Relaxed structures: I-42d SiO2(001) on F-43m BAs(110)

2 cells of SiO2(001) on 3 of BAs(110), with [010] along [001]; the film is strained by +3.8% and −2.1% in the plane and −0.5% along its normal. The learned potential PET-MAD placed the film on the substrate, for up to three pairs of terminations. DFT then relaxed up to 6 Å on each side of the interface, with the rest of the substrate held and the rest of the film rigid, and the same atoms of each slab alone.

The strained slab of I-42d SiO2(001) alone (40 O and 20 Si atoms), relaxed in r2SCAN+rVV10:
60
Lattice="0 4.7805 0 -10.1409 0 0 0 0 32" pbc="T T F"
O -7.095 1.506 8.279
O -9.793 0.782 8.481
O -4.737 0.033 8.711
Si -8.632 1.784 8.906
O -8.981 3.325 8.852
Si -5.876 1.097 9.208
O -5.148 2.37 9.851
Si -9.54 4.521 9.877
Si -4.729 3.885 10.07
O -8.438 1.033 10.372
O -0.959 4.611 10.416
O -6.141 0.006 10.558
O -3.457 4.005 10.988
O -8.818 3.717 11.256
Si -2.003 4.479 11.616
Si -7.473 4.452 11.717
O -2.371 1.031 12.448
O -6.558 3.279 12.459
O -1.445 3.419 12.674
O -7.529 0.829 12.798
Si -6.995 2.148 13.527
Si -1.925 2.148 13.527
O -5.728 1.653 14.406
O -0.657 1.653 14.406
O -8.264 2.648 14.403
O -3.194 2.648 14.403
Si -9.53 2.149 15.283
Si -4.459 2.149 15.283
O -8.997 0.95 16.216
O -3.926 0.95 16.216
O -10.062 3.341 16.223
O -4.992 3.341 16.223
Si -9.53 4.539 17.157
Si -4.46 4.539 17.157
O -5.729 0.258 18.033
O -0.659 0.258 18.033
O -8.263 4.044 18.036
O -3.192 4.044 18.036
Si -6.994 4.539 18.913
Si -1.924 4.539 18.913
O -7.504 0.976 19.835
O -2.433 0.976 19.835
O -6.491 3.374 19.895
O -1.42 3.374 19.895
Si -6.901 2.113 20.8
Si -1.83 2.113 20.8
O -5.544 1.646 21.535
O -0.474 1.646 21.535
O -8.067 2.462 21.866
O -2.997 2.462 21.866
Si -9.389 1.863 22.568
Si -4.318 1.863 22.568
O -9.089 0.41 23.217
O -4.018 0.41 23.217
O -9.863 2.825 23.772
O -4.792 2.825 23.772
Si -10.108 4.352 24.148
Si -5.037 4.352 24.148
O -6.125 0.121 25.04
O -1.055 0.121 25.04
